Relaxed surfaces of Zr3Al3N (Fd-3m)

Miller indices refer to the conventional cell with roughly a = 12.3 Å. A slab's termination, or an adsorbate's site, needn't be the most stable one. Unless it was free, the lattice is the bulk crystal's, which may come from another functional.

A (111) slab (24 Al, 8 N and 24 Zr atoms), relaxed in r2SCAN with the first 21 atoms held:
56
Lattice="8.6704 0 0 -4.3352 7.5088 0 0 0 27.5246" pbc="T T F"
Al 0 0 11.463
Al 4.335 0 11.463
Al -2.168 3.754 11.463
N 2.168 3.754 11.463
Al 6.503 1.251 12.37
Zr 0.565 2.829 12.809
Zr 3.77 2.829 12.809
Zr 2.168 5.605 12.809
Al 2.168 0.438 12.945
Al -0.705 5.413 12.945
Al 5.04 5.413 12.945
Zr 4.9 0.326 14.579
Zr 8.105 0.326 14.579
Zr 6.503 3.102 14.579
N 0 2.503 15.003
N 4.335 2.503 15.003
Al -2.168 6.257 15.003
N 2.168 6.257 15.003
Zr 2.168 1.904 15.426
Zr 0.565 4.68 15.426
Zr 3.77 4.68 15.426
Al 6.503 1.251 7.597
Zr 0.618 2.859 7.566
Zr 3.718 2.859 7.566
Zr 2.168 5.544 7.566
N 2.168 1.255 7.873
N 0.003 5.004 7.873
N 4.332 5.004 7.873
Zr -2.168 4.414 8.393
Zr -3.764 7.179 8.393
Zr -0.572 7.179 8.393
Al -0.739 2.076 9.893
Al 5.074 2.076 9.893
Al 2.168 7.111 9.893
Zr 2.168 1.892 10.142
Zr 0.555 4.685 10.142
Zr 3.78 4.685 10.142
Al -2.168 6.257 10.525
Al -2.168 4.568 17.08
Al -3.63 7.102 17.08
Al -0.705 7.102 17.08
Zr -0.552 2.184 17.248
Zr 4.887 2.184 17.248
Zr 2.168 6.895 17.248
Al 2.168 3.754 17.615
Al 2.168 1.295 18.498
Al 0.037 4.984 18.498
Al 4.298 4.984 18.498
N 6.503 1.251 18.675
Al -2.168 6.257 19.348
Zr 4.819 0.28 19.762
Zr 8.186 0.28 19.762
Zr 6.503 3.195 19.762
Al 0.776 2.951 20.162
Al 3.559 2.951 20.162
Al 2.168 5.361 20.162

A (110) slab (36 Al, 12 N and 36 Zr atoms), relaxed in r2SCAN with the first 28 atoms held:
84
Lattice="8.6704 0 0 0 12.2617 0 0 0 26.5425" pbc="T T F"
Al 2.168 5.633 11.835
Al 6.503 6.629 11.835
Zr 4.9 1.533 11.975
Zr 8.105 1.533 11.975
Zr 0.565 10.729 11.975
Zr 3.77 10.729 11.975
Al 2.168 3.065 12.54
N 6.503 3.065 12.54
N 2.168 9.196 12.54
Al 6.503 9.196 12.54
Zr 4.9 4.598 13.105
Zr 8.105 4.598 13.105
Zr 0.565 7.664 13.105
Zr 3.77 7.664 13.105
Al 2.168 0.498 13.244
Al 6.503 11.764 13.244
Al 0 0 14.707
Al 4.335 0 14.707
Zr 6.503 2.332 14.707
Al 0.705 2.567 14.707
Al 3.631 2.567 14.707
Zr 2.168 5.397 14.707
N 0 6.131 14.707
N 4.335 6.131 14.707
Zr 6.503 6.864 14.707
Al 5.04 9.695 14.707
Al 7.966 9.695 14.707
Zr 2.168 9.93 14.707
Al 2.168 0.515 7.511
Al 6.503 11.747 7.511
Zr 4.83 4.509 7.835
Zr 8.176 4.509 7.835
Zr 0.495 7.753 7.835
Zr 3.841 7.753 7.835
Al 2.168 2.955 8.144
N 6.503 3.109 8.141
N 2.168 9.153 8.141
Al 6.503 9.306 8.144
Al 2.168 5.616 8.648
Al 6.503 6.646 8.648
Zr 4.926 1.556 8.753
Zr 8.08 1.556 8.753
Zr 0.591 10.706 8.753
Zr 3.745 10.706 8.753
N 0 0 10.35
N 4.335 0 10.35
Al 0.717 3.57 10.343
Al 3.618 3.57 10.343
Al 0 6.131 10.314
Al 4.335 6.131 10.314
Al 5.052 8.692 10.343
Al 7.953 8.692 10.343
Zr 2.168 0.717 10.372
Zr 6.503 3.846 10.385
Zr 2.168 8.416 10.385
Zr 6.503 11.545 10.372
Al 2.168 0.484 16.17
Al 6.503 11.778 16.17
Zr 4.881 4.621 16.287
Zr 8.124 4.621 16.287
Zr 0.546 7.641 16.287
Zr 3.789 7.641 16.287
Al 2.168 3.063 16.905
N 6.503 3.146 16.925
N 2.168 9.116 16.925
Al 6.503 9.199 16.905
Zr 4.874 1.549 17.475
Zr 8.131 1.549 17.475
Zr 0.539 10.713 17.475
Zr 3.796 10.713 17.475
Al 2.168 5.622 17.613
Al 6.503 6.64 17.613
N 0 0 18.81
N 4.335 0 18.81
Zr 6.503 3.896 18.893
Zr 2.168 8.366 18.893
Zr 2.168 0.705 18.997
Al 0 6.131 18.962
Al 4.335 6.131 18.962
Zr 6.503 11.557 18.997
Al 0.788 3.57 19.153
Al 3.547 3.57 19.153
Al 5.123 8.691 19.153
Al 7.883 8.691 19.153

A (211) slab (60 Al, 20 N and 60 Zr atoms), relaxed in r2SCAN with the first 52 atoms held:
140
Lattice="8.6704 0 0 0 21.238 0 0 0 27.5146" pbc="T T F"
Zr 4.9 1.346 11.581
Zr 8.105 1.346 11.581
Zr 4.9 17.275 11.581
Zr 8.105 17.275 11.581
Al 5.04 8.561 11.661
Al 7.966 8.561 11.661
Al 2.168 15.641 11.692
Zr 2.168 3.116 11.853
Zr 2.168 8.426 11.853
Al 2.168 0 12.506
N 6.503 0 12.506
Al 6.503 6.172 12.506
N 2.168 10.619 12.506
Al 6.503 10.619 12.506
Al 6.503 15.066 12.506
Zr 2.168 12.812 13.158
Zr 2.168 18.122 13.158
Al 2.168 5.597 13.319
Zr 4.9 3.963 13.431
Zr 8.105 3.963 13.431
Al 5.04 12.676 13.35
Al 7.966 12.676 13.35
Zr 4.9 19.892 13.431
Zr 8.105 19.892 13.431
Al 0 7.079 13.757
Al 4.335 7.079 13.757
N 0 17.698 13.757
N 4.335 17.698 13.757
Zr 0.565 10.196 14.084
Zr 3.77 10.196 14.084
Zr 0.565 15.505 14.084
Zr 3.77 15.505 14.084
Al 0.705 1.482 14.164
Al 3.631 1.482 14.164
Al 6.503 8.561 14.195
Zr 6.503 1.346 14.356
Zr 6.503 17.275 14.356
Al 2.168 3.54 15.009
N 6.503 3.54 15.009
Al 2.168 7.986 15.009
N 2.168 14.159 15.009
Al 6.503 14.159 15.009
Al 2.168 20.331 15.009
Zr 6.503 5.733 15.661
Zr 6.503 11.042 15.661
Al 6.503 19.756 15.822
Al 0.705 5.597 15.853
Al 3.631 5.597 15.853
Zr 0.565 12.812 15.934
Zr 3.77 12.812 15.934
Zr 0.565 18.122 15.934
Zr 3.77 18.122 15.934
Al 6.503 20.226 7.538
Al 6.503 3.656 7.706
N 6.503 13.793 7.9
Zr 2.168 5.746 8.249
Al 5.034 5.689 8.247
Al 7.971 5.689 8.247
Zr 2.168 10.797 8.346
Al 2.168 19.786 8.419
Zr 4.884 12.738 8.542
Zr 8.121 12.738 8.542
Zr 4.821 18.2 8.577
Zr 8.185 18.2 8.577
N 4.369 10.534 8.723
N 8.637 10.534 8.723
Al 4.43 21.204 8.819
Al 8.576 21.204 8.819
Al 0.769 15.546 9.038
Al 3.566 15.546 9.038
Al 6.503 1.51 9.083
Zr 0.492 3.159 9.099
Zr 3.843 3.159 9.099
Zr 0.545 8.401 9.113
Zr 3.791 8.401 9.113
Zr 6.503 15.409 9.235
Zr 6.503 10.21 9.454
Al 2.168 13.257 9.787
Al 2.168 0.912 9.94
Al 6.503 7.131 9.902
N 6.503 17.675 9.938
N 2.168 7.065 9.97
Al 2.168 17.662 10.079
Zr 6.503 3.979 10.69
Zr 6.503 19.875 10.684
Al 6.503 12.655 10.869
Al 0.709 19.75 10.856
Al 3.626 19.75 10.856
Zr 0.554 5.76 10.963
Zr 3.781 5.76 10.963
Zr 0.552 11.057 10.982
Zr 3.784 11.057 10.982
N 0.012 3.536 11.215
N 4.323 3.536 11.215
Al 0.027 14.156 11.232
Al 4.308 14.156 11.232
N 4.339 10.62 16.303
N 8.667 10.62 16.303
Al 4.345 21.223 16.291
Al 8.66 21.223 16.291
Zr 4.881 3.105 16.526
Zr 8.124 3.105 16.526
Zr 4.898 8.407 16.613
Zr 8.107 8.407 16.613
Al 2.168 1.462 16.75
Al 5.054 15.667 16.655
Al 7.952 15.667 16.655
Zr 2.168 15.515 16.84
Zr 2.168 10.146 16.912
Al 6.503 0.945 17.523
Al 6.503 13.302 17.49
Al 6.503 17.783 17.506
Al 2.168 6.979 17.592
N 6.503 7.044 17.564
N 2.168 17.705 17.626
Zr 2.168 19.941 17.962
Zr 2.168 3.949 18.075
Zr 4.888 5.7 18.41
Zr 8.118 5.7 18.41
Zr 4.947 11.017 18.43
Zr 8.058 11.017 18.43
Al 2.168 12.564 18.503
Al 5.024 19.894 18.627
Al 7.982 19.894 18.627
Al 0.109 14.163 18.652
Al 4.226 14.163 18.652
N 0.039 3.577 18.786
N 4.297 3.577 18.786
Zr 0.438 1.428 18.982
Zr 3.897 1.428 18.982
Zr 0.481 17.125 18.963
Zr 3.855 17.125 18.963
Al 6.503 15.587 19.079
Zr 6.503 3.222 19.202
Al 0.789 8.452 19.212
Al 3.546 8.452 19.212
Zr 6.503 8.421 19.338
N 6.503 10.416 19.641
Al 2.168 15.059 19.971
Al 6.503 0.485 20.095

A (311) slab (36 Al, 12 N and 36 Zr atoms), relaxed in r2SCAN with the first 31 atoms held:
84
Lattice="8.6704 0 0 -4.3352 14.3782 0 0 0 27.1656" pbc="T T F"
Al 2.168 6.307 12.098
Zr 0.565 10.968 12.05
Zr 3.77 10.968 12.05
Al 2.168 0.654 12.272
N 6.503 0.654 12.272
Al 0 7.843 12.272
Al 4.335 7.843 12.272
Al -2.168 9.378 12.445
Zr -0.565 4.717 12.493
Zr 4.9 4.717 12.493
Al 2.168 8.954 13.346
Zr 0.565 13.867 13.417
Zr 3.77 13.867 13.417
Zr -2.168 12.077 13.457
Al 0.705 2.402 13.646
Al 3.631 2.402 13.646
Zr 6.503 2.301 13.859
Al 2.168 4.575 14.12
N 6.503 4.575 14.12
N 0 11.764 14.12
N 4.335 11.764 14.12
Zr 6.503 6.848 14.381
Al 0.705 6.748 14.594
Al 3.631 6.748 14.594
Zr -0.565 9.661 14.823
Zr 4.9 9.661 14.823
Zr 2.168 11.451 14.783
Al 2.168 0.196 14.894
Zr -0.565 4.433 15.747
Zr 4.9 4.433 15.747
Al 2.168 14.149 15.795
Al 2.168 13.288 7.552
Al 6.503 1.67 8.531
Zr 0.558 3.177 8.512
Zr 3.778 3.177 8.512
Al -2.168 12.935 8.517
Al 4.448 0.038 8.685
Al 8.557 0.038 8.685
Zr 0.464 11.422 8.913
Zr 3.872 11.422 8.913
Al 2.168 1.136 9.59
Zr 0.58 6.041 9.787
Zr 3.755 6.041 9.787
Al -0.706 8.845 9.843
Al 5.041 8.845 9.843
Zr 6.503 4.146 9.889
N 2.168 11.095 10.283
N 0.024 3.903 10.438
N 4.311 3.903 10.438
Zr 2.168 8.787 10.379
Al -2.168 11.086 10.485
Zr 2.168 13.388 10.708
Al -3.623 13.279 10.913
Al -0.712 13.279 10.913
Al 6.503 6.773 10.993
Zr 4.901 1.792 11.142
Zr 8.104 1.792 11.142
Zr 2.168 3.598 11.165
Al -0.008 1.288 15.963
Al 4.343 1.288 15.963
Al 2.168 2.85 16.097
Al 2.168 8.43 16.09
N -2.168 8.531 16.06
Zr -0.507 12.576 16.237
Zr 4.842 12.576 16.237
Al 6.503 2.418 17.025
Zr 2.168 5.472 17.098
Zr -0.571 7.307 17.113
Zr 4.906 7.307 17.113
Al 0.738 10.125 17.46
Al 3.597 10.125 17.46
Zr -2.168 10.291 17.483
N -2.168 12.461 17.591
Al 2.168 12.336 17.695
N 0.019 5.269 17.854
N 4.317 5.269 17.854
Zr 2.168 0.33 17.956
Al 5.151 0.282 18.337
Al 7.855 0.282 18.337
Zr 0.512 3.065 18.438
Zr 3.823 3.065 18.438
Zr 6.503 4.956 18.377
N 2.168 2.094 19.131
Al 6.503 2.335 19.636
